Relaxed point defects in Li2AlGaSi4As8 (P-4)

Each is one defect in a periodic cell, named by the atoms that it adds and removes. Nearby atoms may have rearranged, and its site needn't be the most stable one. Unless it was free, the lattice is the bulk crystal's, which may come from another functional.

One As vacancy (Al4As31Ga4Li8Si16, charge +3), relaxed in r2SCAN:
63
Lattice="-11.2694 0 0 0 -11.2694 0 -5.6347 -5.6347 10.8764" pbc="T T T"
Al -11.231 -11.245 0.017
Al -11.247 -5.631 0.013
Si -8.451 -2.75 0.032
Si -2.807 -2.813 0.018
As -7.132 -7.039 1.249
As -4.189 -9.773 1.289
As -1.415 -7.111 1.399
As -4.173 -4.171 1.423
As -9.841 -4.12 1.372
As -1.437 -1.451 1.37
As -9.752 -9.819 1.457
As -7.042 -1.411 1.45
Si -5.437 -8.135 2.299
Li -2.857 -11.24 2.711
Si -11.263 -8.481 2.691
Li -8.471 -5.63 2.695
Si -11.297 -2.81 2.667
Si -5.632 -2.835 2.698
Li -2.957 -5.831 2.856
Li -8.233 -11.101 3.048
As -9.948 -12.666 3.999
As -4.256 -12.715 4.037
As -12.577 -9.929 4.004
As -10.018 -6.949 3.991
As -12.636 -4.253 3.987
As -6.978 -4.268 3.987
As -4.564 -7.33 4.21
Ga -8.564 -2.958 5.33
Si -11.292 -11.325 5.42
Ga -14.011 -8.582 5.44
Si -11.34 -5.605 5.427
Si -5.699 -5.6 5.437
Ga -14.008 -2.86 5.452
Ga -8.849 -8.117 5.728
Si -5.302 -11.759 5.827
As -7.247 -12.506 6.623
As -9.872 -9.998 6.787
As -12.7 -6.987 6.793
As -9.916 -4.329 6.843
As -4.251 -4.304 6.799
As -12.627 -12.629 6.863
As -4.2 -10.007 6.905
As -7.031 -6.964 6.877
Li -5.683 -13.976 8.004
Li -11.23 -8.423 8.107
Si -14.118 -5.656 8.128
Li -11.229 -14.083 8.194
Si -14.009 -11.288 8.237
Si -8.426 -11.21 8.215
Li -5.618 -8.474 8.15
Si -8.45 -5.608 8.204
As -12.764 -15.498 9.422
As -7.069 -15.436 9.455
As -15.426 -12.696 9.471
As -9.762 -12.653 9.474
As -12.728 -9.75 9.492
As -7.085 -9.814 9.509
As -9.774 -7.059 9.496
As -15.432 -7.048 9.482
Si -14.104 -14.143 10.807
Si -8.392 -14.045 10.826
Al -11.223 -11.17 10.822
Al -11.295 -5.641 10.823

One As vacancy (Al4As31Ga4Li8Si16, charge -3), relaxed in r2SCAN:
63
Lattice="-11.2694 0 0 0 -11.2694 0 -5.6347 -5.6347 10.8764" pbc="T T T"
Al -5.606 -11.246 0.025
Si -8.464 -8.409 0.01
Si -8.438 -2.769 0.038
Si -2.817 -2.821 0.001
Al -11.224 -11.225 0.059
As -7.03 -7.125 1.349
As -4.239 -9.728 1.364
As -1.4 -7.133 1.39
As -9.838 -4.138 1.386
As -4.222 -4.147 1.392
As -1.405 -1.48 1.386
As -9.745 -9.795 1.496
As -7.069 -1.407 1.471
Li -2.876 -11.275 2.694
Li -8.47 -5.69 2.721
Si -11.226 -2.781 2.728
Si -5.624 -2.797 2.744
Si -5.993 -8.782 2.766
Si -11.237 -8.43 2.764
Li -2.882 -5.722 2.796
Li -7.857 -10.743 3.184
As -9.871 -12.562 4.019
As -12.614 -9.884 4.036
As -4.53 -7.203 3.967
As -6.971 -4.252 4.041
As -4.374 -12.609 4.093
As -9.927 -7.058 4.131
As -12.588 -4.203 4.052
Ga -8.086 -8.761 5.062
Si -5.905 -11.105 5.279
Ga -2.853 -14.049 5.384
Ga -2.907 -8.464 5.394
Si -5.655 -5.701 5.428
Si -11.27 -5.64 5.418
Ga -8.44 -14.069 5.459
Si -11.265 -11.255 5.468
As -12.682 -12.603 6.84
As -4.322 -9.954 6.771
As -9.82 -9.93 6.759
As -12.693 -6.984 6.791
As -7.063 -7.015 6.766
As -9.889 -4.301 6.838
As -4.233 -4.345 6.768
As -7.001 -12.624 6.855
Li -5.6 -14.122 8.123
Si -8.485 -11.305 8.11
Si -14.132 -11.231 8.121
Li -11.24 -8.476 8.1
Si -8.422 -5.662 8.132
Si -14.094 -5.647 8.139
Li -11.283 -14.089 8.19
Li -5.641 -8.435 8.166
As -12.79 -15.489 9.497
As -7.084 -15.474 9.486
As -15.447 -12.668 9.465
As -9.772 -12.684 9.497
As -7.156 -9.86 9.472
As -12.783 -9.812 9.48
As -9.788 -7.054 9.485
As -15.426 -7.038 9.515
Si -8.434 -14.1 10.867
Al -11.282 -11.267 10.864
Al -5.649 -11.255 10.873

One As vacancy (Al4As31Ga4Li8Si16, charge +1), loosely relaxed in r2SCAN:
63
Lattice="-11.2694 0 0 0 -11.2694 0 -5.6347 -5.6347 10.8764" pbc="T T T"
Al -11.227 -11.265 0.022
Si -8.452 -8.478 0.01
Si -2.847 -8.455 0.002
Al -5.64 -5.651 0.012
Si -8.45 -2.78 0.02
As -1.397 -1.501 1.349
As -4.195 -9.85 1.387
As -7.017 -7.225 1.409
As -1.418 -7.14 1.362
As -9.83 -4.159 1.366
As -4.221 -4.159 1.389
As -7.08 -1.429 1.446
As -9.761 -9.839 1.482
Li -2.775 -11.313 2.704
Si -11.285 -8.488 2.693
Li -8.4 -5.66 2.658
Li -2.842 -5.69 2.738
Si -11.236 -2.803 2.681
Si -5.644 -2.823 2.704
Si -5.691 -8.656 2.776
Li -7.993 -10.898 3.132
As -4.298 -12.673 4.011
As -9.887 -12.588 3.97
As -12.627 -9.865 4.045
As -4.399 -7.125 4.037
As -10.024 -6.933 3.968
As -12.613 -4.187 4.018
As -6.982 -4.247 4.026
Si -5.63 -11.24 5.308
Ga -2.836 -14.081 5.44
Si -11.308 -11.301 5.383
Ga -2.832 -8.441 5.444
Si -11.316 -5.571 5.433
Si -5.657 -5.644 5.41
Ga -8.478 -2.818 5.395
Ga -8.804 -8.163 5.654
As -7.026 -12.564 6.731
As -12.668 -12.614 6.827
As -9.854 -10.011 6.757
As -4.279 -9.932 6.79
As -12.656 -6.962 6.812
As -7.027 -6.987 6.844
As -9.881 -4.285 6.825
As -4.26 -4.324 6.809
Li -5.64 -14.076 8.132
Si -14.099 -11.268 8.131
Li -11.245 -8.482 8.113
Si -14.082 -5.638 8.14
Li -11.277 -14.099 8.175
Si -8.418 -11.289 8.151
Li -5.627 -8.476 8.183
Si -8.467 -5.627 8.176
As -12.767 -15.492 9.482
As -7.129 -15.481 9.505
As -15.411 -12.703 9.483
As -9.788 -12.684 9.473
As -7.128 -9.855 9.486
As -12.751 -9.836 9.501
As -9.793 -7.077 9.475
As -15.414 -7.046 9.473
Al -16.893 -11.279 10.859
Si -8.455 -8.466 10.871
Al -11.275 -5.655 10.871

One As vacancy (Al4As31Ga4Li8Si16, charge -1), loosely relaxed in r2SCAN:
63
Lattice="-11.2694 0 0 0 -11.2694 0 -5.6347 -5.6347 10.8764" pbc="T T T"
Si -8.476 -8.431 0.009
Si -8.444 -2.768 0.019
Si -2.821 -2.844 -0.001
Al -11.247 -11.273 0.078
Al -5.667 -11.265 0.054
Si -2.978 -8.451 0.075
As -1.427 -7.165 1.342
As -7.113 -7.037 1.323
As -9.86 -4.14 1.34
As -4.216 -4.184 1.378
As -1.426 -1.509 1.405
As -9.741 -9.831 1.496
As -7.074 -1.447 1.484
As -4.451 -9.731 1.563
Li -2.872 -11.258 2.689
Si -11.271 -8.471 2.7
Li -2.828 -5.702 2.746
Li -8.472 -5.575 2.697
Si -11.237 -2.818 2.719
Si -5.599 -2.835 2.733
Si -6.098 -8.42 2.967
Li -7.942 -10.897 3.244
As -9.865 -12.616 3.991
As -12.611 -9.878 4.025
As -4.441 -7.085 4.044
As -9.985 -6.977 3.971
As -4.278 -12.697 4.06
As -12.583 -4.239 4.055
As -6.95 -4.247 4.058
Ga -8.143 -8.387 4.975
Si -5.79 -11.275 5.255
Ga -14.051 -14.061 5.436
Si -11.217 -11.243 5.393
Ga -2.883 -8.483 5.425
Si -11.275 -5.656 5.438
Ga -8.436 -14.085 5.461
Si -5.598 -5.59 5.476
As -9.622 -9.892 6.556
As -4.315 -9.998 6.741
As -12.599 -12.566 6.832
As -12.68 -6.999 6.814
As -6.978 -7.004 6.771
As -9.878 -4.337 6.826
As -6.953 -12.7 6.867
As -4.208 -4.265 6.865
Li -11.164 -8.538 8.012
Si -8.408 -11.305 8.074
Si -14.112 -11.249 8.101
Si -8.482 -5.713 8.149
Li -11.271 -14.12 8.162
Li -5.59 -8.48 8.157
Si -14.073 -5.637 8.16
Li -5.689 -14.197 8.299
As -9.815 -12.66 9.445
As -12.773 -9.799 9.438
As -12.767 -15.481 9.507
As -15.43 -12.688 9.45
As -7.138 -9.851 9.459
As -9.838 -7.098 9.507
As -15.425 -7.028 9.502
As -7.25 -15.562 9.607
Al -5.651 -11.275 10.835
Al -11.289 -11.237 10.828

One As vacancy (Al4As31Ga4Li8Si16, charge +2, atomic moments summing to 0.4 μB), loosely relaxed in r2SCAN:
63
Lattice="-11.2694 0 0 0 -11.2694 0 -5.6347 -5.6347 10.8764" pbc="T T T"
Al -11.234 -11.248 0.009
Al -11.244 -5.636 0.001
Si -8.444 -2.758 0.03
Si -2.817 -2.806 0.005
As -4.217 -9.795 1.335
As -7.087 -7.099 1.289
As -9.765 -9.82 1.449
As -1.411 -7.126 1.372
As -4.191 -4.159 1.401
As -9.836 -4.126 1.371
As -1.43 -1.456 1.363
As -7.053 -1.413 1.451
Si -5.72 -8.487 2.572
Li -2.838 -11.254 2.706
Si -11.281 -8.49 2.686
Li -8.447 -5.651 2.666
Si -11.26 -2.779 2.666
Si -5.647 -2.843 2.698
Li -2.853 -5.714 2.768
Li -8.087 -10.937 3.052
As -4.266 -12.718 4.035
As -9.902 -12.6 3.975
As -12.604 -9.899 4.027
As -4.439 -7.166 4.045
As -10.029 -6.946 3.973
As -6.973 -4.279 4.002
As -12.594 -4.209 4
Ga -8.554 -2.933 5.317
Si -11.298 -11.308 5.411
Ga -2.832 -8.504 5.399
Si -11.335 -5.604 5.432
Si -5.658 -5.649 5.413
Ga -14.021 -2.858 5.463
Ga -8.829 -8.136 5.683
Si -5.328 -11.728 5.801
As -7.22 -12.551 6.676
As -9.869 -9.992 6.783
As -12.707 -6.985 6.787
As -9.909 -4.318 6.831
As -4.258 -4.318 6.801
As -12.632 -12.623 6.86
As -4.216 -9.992 6.886
As -7.026 -6.982 6.851
Li -5.667 -14.004 8.043
Li -11.246 -8.428 8.102
Si -14.103 -5.646 8.136
Li -11.249 -14.101 8.197
Si -14.017 -11.272 8.221
Si -8.436 -11.226 8.214
Li -5.626 -8.476 8.163
Si -8.446 -5.614 8.181
As -12.775 -15.497 9.458
As -7.097 -15.443 9.472
As -15.422 -12.692 9.461
As -9.776 -12.665 9.477
As -12.717 -9.773 9.506
As -7.099 -9.825 9.511
As -15.423 -7.051 9.479
As -9.777 -7.059 9.473
Si -14.103 -14.109 10.84
Al -11.272 -5.639 10.845
Si -8.447 -14.068 10.86
Al -11.246 -11.227 10.859

One As vacancy (Al4As31Ga4Li8Si16, charge -2, atomic moments summing to 0.5 μB), loosely relaxed in r2SCAN:
63
Lattice="-11.2694 0 0 0 -11.2694 0 -5.6347 -5.6347 10.8764" pbc="T T T"
Al -5.633 -11.255 0.024
Si -2.881 -8.47 0.028
Si -8.473 -8.416 0.002
Si -8.437 -2.761 0.03
Si -2.817 -2.827 0.001
Al -11.234 -11.249 0.07
As -7.08 -7.065 1.323
As -4.339 -9.731 1.446
As -1.41 -7.153 1.365
As -4.217 -4.159 1.388
As -9.845 -4.134 1.365
As -1.416 -1.491 1.401
As -9.737 -9.813 1.494
As -7.069 -1.414 1.476
Li -2.881 -11.269 2.698
Si -11.251 -8.454 2.733
Li -8.485 -5.641 2.716
Si -11.226 -2.791 2.727
Si -5.617 -2.81 2.738
Si -6.035 -8.584 2.834
Li -2.845 -5.705 2.765
Li -7.854 -10.773 3.213
As -9.858 -12.58 4.006
As -12.612 -9.886 4.031
As -4.477 -7.138 3.994
As -6.968 -4.248 4.044
As -4.343 -12.646 4.085
As -9.956 -7.032 4.065
As -12.583 -4.215 4.05
Ga -8.116 -8.615 5.032
Si -5.869 -11.201 5.3
Ga -2.823 -14.052 5.409
Si -11.245 -11.257 5.434
Ga -2.899 -8.476 5.405
Si -5.634 -5.652 5.441
Si -11.275 -5.648 5.425
Ga -8.441 -14.08 5.463
As -9.73 -9.927 6.678
As -12.646 -12.588 6.838
As -4.324 -9.973 6.762
As -12.694 -6.989 6.796
As -7.015 -7.024 6.765
As -9.884 -4.325 6.834
As -4.229 -4.308 6.805
As -6.984 -12.678 6.883
Li -11.205 -8.494 8.049
Si -8.453 -11.318 8.109
Si -14.121 -11.234 8.111
Si -8.446 -5.695 8.132
Si -14.091 -5.641 8.142
Li -5.633 -14.167 8.215
Li -11.275 -14.105 8.175
Li -5.617 -8.459 8.173
As -12.783 -15.485 9.494
As -7.159 -15.524 9.538
As -15.439 -12.671 9.455
As -9.798 -12.679 9.483
As -7.15 -9.86 9.471
As -12.772 -9.796 9.453
As -9.809 -7.077 9.489
As -15.425 -7.031 9.51
Al -11.284 -11.242 10.845
Al -5.647 -11.263 10.859

One Li vacancy (Al4As32Ga4Li7Si16, charge -1), loosely relaxed in r2SCAN:
63
Lattice="-11.2694 0 0 0 -11.2694 0 -5.6347 -5.6347 10.8764" pbc="T T T"
As -9.85 -9.781 1.381
As -4.223 -9.8 1.368
As -7.041 -7.114 1.361
As -1.413 -7.137 1.378
As -9.844 -4.16 1.383
As -4.212 -4.151 1.374
As -7.051 -1.496 1.371
As -1.425 -1.492 1.373
Li -8.437 -11.274 2.704
Li -2.812 -11.271 2.715
Si -11.267 -8.459 2.729
Si -5.633 -8.455 2.717
Li -8.441 -5.648 2.716
Li -2.812 -5.64 2.703
Si -11.268 -2.824 2.717
Si -5.632 -2.823 2.706
As -4.318 -12.651 4.039
As -9.942 -12.639 4.038
As -12.603 -9.882 4.05
As -9.945 -7.013 4.043
As -4.291 -7.025 4.049
As -12.602 -4.25 4.048
As -6.959 -4.243 4.043
As -6.984 -9.866 4.058
Ga -2.815 -14.08 5.429
Si -5.64 -11.259 5.439
Si -5.633 -5.643 5.44
Ga -8.454 -2.81 5.42
Si -11.254 -11.247 5.468
Ga -8.499 -8.463 5.479
Ga -14.037 -8.43 5.481
Si -11.285 -5.656 5.47
As -12.649 -12.612 6.826
As -7.039 -12.588 6.825
As -4.233 -9.936 6.823
As -7.024 -6.978 6.831
As -9.87 -4.303 6.815
As -4.218 -4.327 6.825
As -9.989 -9.845 6.943
As -12.533 -7.071 6.956
Si -14.055 -11.251 8.147
Si -8.478 -11.24 8.133
Si -14.053 -5.677 8.14
Si -8.475 -5.663 8.15
Li -11.26 -14.1 8.174
Li -5.629 -14.094 8.174
Li -5.629 -8.463 8.175
As -12.697 -9.74 9.368
As -9.861 -7.152 9.363
As -12.766 -15.493 9.485
As -7.154 -15.498 9.49
As -15.392 -12.666 9.487
As -9.783 -12.672 9.482
As -7.138 -9.848 9.492
As -15.413 -7.05 9.494
Al -11.289 -11.221 10.824
Si -8.48 -8.432 10.846
Al -11.252 -5.678 10.826
Si -14.082 -14.09 10.874
Si -8.464 -14.086 10.873
Al -5.638 -11.269 10.871
Si -14.071 -8.476 10.852
Al -5.636 -5.635 10.872

One Ga vacancy (Al4As32Ga3Li8Si16, charge -3), relaxed in r2SCAN:
63
Lattice="-11.2694 0 0 0 -11.2694 0 -5.6347 -5.6347 10.8764" pbc="T T T"
Al -11.261 -11.237 0.015
Si -8.458 -8.45 0.044
Si -2.82 -8.445 0.012
Al -5.641 -5.657 0.008
As -9.867 -9.752 1.445
As -4.211 -9.779 1.389
As -7.028 -7.152 1.433
As -1.421 -7.128 1.397
As -9.841 -4.177 1.394
As -4.227 -4.126 1.368
As -7.065 -1.468 1.389
As -1.402 -1.513 1.366
Li -2.812 -11.291 2.699
Li -2.82 -5.616 2.709
Si -11.262 -2.838 2.731
Si -5.643 -2.807 2.73
Li -8.38 -11.189 2.82
Si -5.639 -8.531 2.809
Si -11.259 -8.375 2.819
Li -8.513 -5.73 2.818
As -4.3 -12.658 4.048
As -9.966 -12.637 4.036
As -12.613 -9.9 4.049
As -6.949 -4.258 4.042
As -4.301 -6.997 4.05
As -12.606 -4.243 4.058
As -7.025 -9.723 4.229
As -9.876 -7.174 4.24
Si -5.683 -11.228 5.362
Ga -14.082 -8.448 5.438
Si -11.222 -5.671 5.378
Ga -8.451 -2.81 5.422
Ga -2.817 -2.815 5.425
Si -11.255 -11.248 5.511
Si -5.66 -5.659 5.511
As -9.75 -9.915 6.636
As -7.174 -6.976 6.645
As -12.678 -12.623 6.837
As -7.002 -12.61 6.821
As -4.261 -9.95 6.823
As -12.635 -6.957 6.838
As -9.895 -4.283 6.824
As -4.223 -4.289 6.821
Si -14.085 -11.259 8.145
Si -8.534 -11.272 8.064
Li -11.166 -8.528 8.076
Li -5.733 -8.382 8.058
Si -14.094 -5.649 8.146
Si -8.372 -5.618 8.083
Li -11.284 -14.095 8.19
Li -5.613 -14.086 8.177
As -7.159 -9.865 9.432
As -9.755 -7.018 9.442
As -12.786 -15.491 9.507
As -7.125 -15.459 9.505
As -15.409 -12.67 9.508
As -9.778 -12.691 9.492
As -12.741 -9.834 9.482
As -15.45 -7.06 9.482
Si -8.454 -8.45 10.831
Al -5.669 -11.26 10.869
Si -14.093 -8.451 10.875
Al -11.247 -5.632 10.87

One Ga vacancy (Al4As32Ga3Li8Si16, charge -2, atomic moments summing to 0.5 μB), relaxed in r2SCAN:
63
Lattice="-11.2694 0 0 0 -11.2694 0 -5.6347 -5.6347 10.8764" pbc="T T T"
Al -0.005 -11.244 0.003
Si -8.46 -8.447 0.042
Si -2.833 -8.436 0.01
Al -5.642 -5.647 0.015
As -4.225 -9.769 1.406
As -9.886 -9.75 1.421
As -7.049 -7.133 1.435
As -1.42 -7.123 1.384
As -9.829 -4.167 1.392
As -4.228 -4.125 1.376
As -7.045 -1.463 1.393
As -1.409 -1.513 1.361
Li -2.81 -11.289 2.693
Li -2.826 -5.626 2.701
Si -11.266 -2.834 2.72
Si -5.638 -2.807 2.741
Li -8.445 -11.217 2.765
Si -5.653 -8.485 2.817
Si -11.271 -8.386 2.805
Li -8.522 -5.723 2.831
As -9.962 -12.649 4.038
As -12.626 -9.895 4.048
As -6.949 -4.257 4.045
As -12.608 -4.246 4.04
As -4.284 -12.654 4.051
As -4.305 -6.987 4.067
As -7.018 -9.829 4.184
As -9.891 -7.191 4.245
Ga -14.065 -14.082 5.432
Si -5.646 -11.266 5.421
Ga -14.084 -8.442 5.445
Si -11.233 -5.667 5.374
Ga -8.452 -2.822 5.423
Si -11.258 -11.249 5.482
Si -5.651 -5.636 5.518
As -9.72 -9.904 6.616
As -7.141 -6.991 6.644
As -12.662 -12.607 6.844
As -7.005 -12.632 6.837
As -4.256 -9.938 6.844
As -12.64 -6.953 6.833
As -9.901 -4.291 6.815
As -4.217 -4.271 6.836
Si -8.507 -11.273 8.08
Li -11.163 -8.503 8.061
Li -5.72 -8.379 8.084
Si -14.087 -5.638 8.148
Si -8.398 -5.644 8.065
Li -11.28 -14.101 8.184
Li -5.623 -14.096 8.212
Si -14.076 -11.253 8.156
As -7.147 -9.859 9.441
As -9.766 -7.027 9.445
As -12.782 -15.481 9.509
As -7.158 -15.488 9.497
As -15.404 -12.667 9.507
As -9.793 -12.684 9.484
As -12.722 -9.823 9.475
As -15.436 -7.05 9.483
Si -8.459 -8.454 10.833
Al -11.248 -16.892 10.869
Al -5.656 -11.254 10.87
Si -14.082 -8.436 10.875

One Al vacancy (Al3As32Ga4Li8Si16, charge -3), relaxed in r2SCAN:
63
Lattice="-11.2694 0 0 0 -11.2694 0 -5.6347 -5.6347 10.8764" pbc="T T T"
Al -5.631 -11.266 0.004
Si -8.481 -8.484 0.069
Si -2.798 -2.794 0.068
As -9.995 -9.806 1.202
As -1.294 -1.456 1.194
As -4.198 -9.763 1.386
As -7.033 -7.114 1.373
As -1.431 -7.114 1.37
As -4.235 -4.162 1.389
As -9.833 -4.144 1.366
As -7.066 -1.509 1.371
Li -2.723 -11.335 2.616
Li -8.536 -11.206 2.599
Si -11.186 -8.443 2.646
Si -11.354 -2.814 2.63
Si -5.643 -8.463 2.714
Li -8.43 -5.626 2.705
Li -2.826 -5.645 2.719
Si -5.633 -2.807 2.715
As -9.972 -12.666 3.979
As -4.286 -12.637 4.033
As -7.001 -9.885 4.036
As -12.575 -9.848 3.993
As -9.935 -6.99 4.047
As -12.599 -4.251 4.042
As -4.328 -7.021 4.054
As -6.961 -4.232 4.061
Ga -8.491 -14.075 5.421
Si -11.271 -11.265 5.396
Si -5.641 -11.266 5.439
Ga -14.061 -8.447 5.421
Ga -8.443 -8.414 5.447
Si -11.269 -5.628 5.45
Ga -2.827 -2.843 5.438
Si -5.64 -5.63 5.483
As -12.666 -12.588 6.811
As -7.014 -12.637 6.838
As -9.865 -9.952 6.811
As -4.252 -9.911 6.83
As -12.65 -6.971 6.834
As -9.883 -4.302 6.842
As -7.035 -6.943 6.89
As -4.221 -4.326 6.879
Li -11.274 -14.069 8.171
Si -14.092 -11.261 8.154
Si -8.443 -11.285 8.155
Li -11.261 -8.472 8.163
Si -14.09 -5.715 8.235
Si -8.437 -5.557 8.244
Li -5.689 -14.174 8.272
Li -5.568 -8.382 8.274
As -12.756 -15.464 9.497
As -15.396 -12.696 9.484
As -9.787 -12.675 9.496
As -12.756 -9.856 9.49
As -7.151 -9.836 9.483
As -9.789 -7.067 9.492
As -7.059 -15.629 9.675
As -15.482 -6.899 9.66
Si -8.406 -14.125 10.804
Si -14.137 -8.408 10.788
Al -11.269 -11.265 10.867
Al -5.632 -11.264 10.86

One Al vacancy (Al3As32Ga4Li8Si16, charge -2, atomic moments summing to 0.5 μB), relaxed in r2SCAN:
63
Lattice="-11.2694 0 0 0 -11.2694 0 -5.6347 -5.6347 10.8764" pbc="T T T"
Al -5.635 -11.261 0.008
Si -2.805 -2.798 0.035
Si -8.472 -8.459 0.078
As -9.964 -9.815 1.201
As -1.274 -1.449 1.179
As -4.204 -9.758 1.38
As -7.026 -7.096 1.388
As -1.435 -7.123 1.36
As -9.836 -4.166 1.383
As -4.219 -4.147 1.395
As -7.061 -1.499 1.392
Li -2.721 -11.305 2.603
Li -8.524 -11.201 2.622
Si -11.209 -8.465 2.631
Si -11.326 -2.816 2.647
Si -5.636 -8.453 2.718
Li -2.821 -5.651 2.711
Li -8.44 -5.636 2.739
Si -5.624 -2.803 2.726
As -9.959 -12.659 3.989
As -4.265 -12.628 4.026
As -12.585 -9.856 3.998
As -6.988 -9.877 4.038
As -9.968 -7.015 4.04
As -12.614 -4.244 4.035
As -4.321 -7.013 4.054
As -6.955 -4.229 4.059
Ga -8.475 -14.068 5.421
Si -11.275 -11.269 5.398
Si -5.629 -11.251 5.439
Ga -14.061 -8.436 5.421
Ga -8.459 -8.42 5.431
Si -11.283 -5.617 5.449
Ga -2.825 -2.831 5.446
Si -5.64 -5.629 5.479
As -12.664 -12.589 6.821
As -7.003 -12.625 6.835
As -9.871 -9.952 6.804
As -4.231 -9.904 6.835
As -9.882 -4.294 6.83
As -12.664 -6.959 6.851
As -7.055 -6.942 6.865
As -4.243 -4.305 6.879
Si -8.448 -11.282 8.145
Li -11.281 -14.083 8.167
Si -14.086 -11.261 8.164
Li -11.26 -8.471 8.154
Li -5.629 -8.407 8.221
Si -14.11 -5.671 8.243
Si -8.45 -5.567 8.228
Li -5.699 -14.166 8.288
As -12.767 -15.457 9.513
As -15.394 -12.694 9.488
As -9.789 -12.68 9.478
As -12.739 -9.853 9.492
As -7.147 -9.845 9.482
As -9.802 -7.062 9.488
As -15.474 -7.003 9.623
As -7.072 -15.651 9.681
Si -8.416 -14.123 10.8
Si -14.099 -8.447 10.846
Al -11.249 -11.265 10.872
Al -5.633 -11.274 10.861

One Si vacancy (Al4As32Ga4Li8Si15, charge -4), relaxed in r2SCAN:
63
Lattice="-11.2694 0 0 0 -11.2694 0 -5.6347 -5.6347 10.8764" pbc="T T T"
Si -8.492 -8.472 0.012
Al -11.273 -5.64 0.026
Si -2.783 -2.809 0.014
Al -11.271 -11.268 0.053
As -4.19 -9.776 1.378
As -7.035 -7.149 1.366
As -1.428 -7.109 1.384
As -9.827 -4.174 1.367
As -4.236 -4.143 1.365
As -7.062 -1.492 1.379
As -1.381 -1.528 1.443
As -9.881 -9.761 1.451
Si -5.631 -8.477 2.737
Li -8.415 -5.641 2.72
Li -2.844 -5.637 2.728
Si -5.629 -2.804 2.735
Li -8.545 -11.381 2.812
Li -2.703 -11.175 2.801
Si -11.387 -8.482 2.816
Si -11.149 -2.819 2.8
As -4.272 -12.652 4.035
As -7.003 -9.874 4.042
As -9.937 -7.011 4.033
As -12.605 -4.253 4.046
As -4.306 -7.046 4.067
As -6.965 -4.22 4.066
As -10.166 -12.568 4.202
As -12.382 -9.989 4.235
Ga -8.535 -13.957 5.309
Ga -14.007 -8.584 5.321
Si -5.638 -11.27 5.428
Si -11.27 -5.641 5.443
Si -5.63 -5.633 5.426
Ga -13.998 -14.027 5.537
Ga -8.519 -8.488 5.535
As -9.89 -10.104 6.642
As -12.65 -12.405 6.667
As -7.017 -12.609 6.821
As -4.262 -9.941 6.828
As -12.652 -7.016 6.824
As -7.025 -6.939 6.826
As -9.884 -4.265 6.815
As -4.22 -4.329 6.806
Li -5.636 -14.131 8.144
Li -11.369 -13.97 8.062
Si -14.119 -11.403 8.094
Si -8.433 -11.134 8.064
Li -11.165 -8.58 8.076
Si -14.055 -5.65 8.134
Si -8.479 -5.622 8.134
Li -5.632 -8.432 8.165
As -9.75 -12.632 9.408
As -12.806 -9.89 9.425
As -12.75 -15.461 9.482
As -7.143 -15.491 9.5
As -15.482 -12.716 9.527
As -7.086 -9.838 9.523
As -9.788 -7.066 9.484
As -15.407 -7.033 9.498
Si -8.464 -14.037 10.85
Al -11.276 -11.271 10.815
Al -11.266 -16.899 10.874
Si -14.08 -8.487 10.855

One Si vacancy (Al4As32Ga4Li8Si15, charge -3, atomic moments summing to 0.5 μB), relaxed in r2SCAN:
63
Lattice="-11.2694 0 0 0 -11.2694 0 -5.6347 -5.6347 10.8764" pbc="T T T"
Al -11.269 -11.261 0.041
Al -0.023 -5.629 0.031
Si -2.796 -2.811 0.02
As -4.191 -9.792 1.387
As -9.883 -9.742 1.426
As -7.036 -7.151 1.358
As -1.445 -7.11 1.383
As -9.855 -4.149 1.394
As -4.231 -4.149 1.374
As -7.06 -1.506 1.375
As -1.402 -1.492 1.44
Li -8.502 -11.316 2.735
Si -5.627 -8.469 2.729
Li -8.415 -5.638 2.698
Li -2.824 -5.619 2.739
Si -5.628 -2.81 2.735
Si -11.37 -8.464 2.794
Si -11.191 -2.782 2.817
Li -2.691 -11.153 2.852
As -4.277 -12.658 4.04
As -6.991 -9.88 4.028
As -9.94 -6.99 4.023
As -4.291 -7.048 4.054
As -6.949 -4.251 4.057
As -12.606 -4.222 4.073
As -10.007 -12.578 4.163
As -12.299 -9.977 4.278
Ga -14.005 -8.59 5.314
Ga -8.49 -14.032 5.353
Si -5.634 -11.272 5.426
Si -5.626 -5.659 5.43
Si -11.275 -5.637 5.446
Ga -8.496 -8.473 5.47
Ga -14.032 -14.03 5.56
As -12.661 -12.423 6.675
As -9.901 -10.06 6.655
As -7.011 -12.617 6.819
As -4.26 -9.936 6.817
As -12.666 -7.005 6.815
As -7.031 -6.966 6.826
As -9.893 -4.271 6.825
As -4.242 -4.338 6.82
Li -11.382 -13.984 8.07
Si -14.123 -11.393 8.087
Si -8.441 -11.192 8.075
Li -11.236 -8.561 8.094
Si -14.069 -5.654 8.14
Si -8.478 -5.633 8.128
Li -5.638 -14.123 8.165
Li -5.629 -8.444 8.164
As -9.772 -12.656 9.42
As -12.822 -9.893 9.437
As -12.754 -15.474 9.483
As -7.149 -15.498 9.493
As -15.479 -12.691 9.527
As -7.111 -9.836 9.504
As -9.789 -7.083 9.469
As -15.415 -7.043 9.5
Al -11.28 -11.267 10.82
Si -14.123 -14.097 10.871
Si -8.47 -14.056 10.854
Si -14.094 -8.485 10.865
Al -11.268 -5.642 10.87
